Computed properties of La4HfZr3Ge4 (C2/m)

This crystal was derived from LaZrGe (I4/mmm; itself a constructed crystal) by replacing 25% of the Zr by Hf in an ordered pattern.

We optimised the atoms and lattice with plane-wave r2SCAN, keeping the symmetry. For comparison we relaxed it with the hybrid HSE06, PBEsol and the machine-learned potential MACE-MPA-0.

Computing times, on virtual CPUs of a shared AMD EPYC server
Method | k-points | One run
r2SCAN | 5×5×5 | 3.7 min on 1 CPU
PBEsol | 5×5×5 | 92 s on 1 CPU
HSE06 | 5×5×5 | 3.4 min on 12 CPUs
MACE-MPA-0 | n/a | under 1 s on 1 CPU
One run is the wall time to compute the 12-atom cell from scratch, at fixed geometry with those k-points, plus any analysis of its bands, orbitals and charges, which differs between methods.

HSE06 tends to make a metal's bands too wide and its moments too large, so a GGA is often nearer to measurement. The density of states is a broadened average over interpolated bands, and can be 20% or more from the value at the Fermi level itself.

The crystal is monoclinic (C2/m). Its primitive cell in extended XYZ format, in Å:
12
Lattice="-4.2722 4.3056 0 -4.2726 -4.306 0 2.1363 2.153 8.2903" pbc="T T T"
Ge -4.253 4.305 6.334
Ge -4.292 0.001 6.334
Ge -2.156 2.154 1.956
Ge -6.389 2.152 1.956
Hf -4.272 2.153 0
Zr -4.272 -2.153 0
Zr -2.136 0 0
Zr -6.409 0 0
La -0.001 0.006 2.959
La -4.271 -0.007 2.959
La -2.135 2.146 5.331
La -2.138 -2.147 5.331

Method | Formation energy (eV/atom) | Volume per atom (Å³) | Bulk modulus (GPa) | Density of states within 0.4 eV of E_F (states/eV per atom)
r2SCAN | −0.708 | 25.42 | n/a | 1.19
HSE06 | −0.703 | 25.52 | n/a | 1.03
PBEsol | −0.669 | 24.30 | n/a | 1.20
MACE-MPA-0 | −0.656 | 25.67 | 56 | n/a

It has no band gap in r2SCAN, and the states at the Fermi level are mainly La d and Zr d. It has none in HSE06 either.

At 0 K, PBEsol finds almost no stiffness against one strain.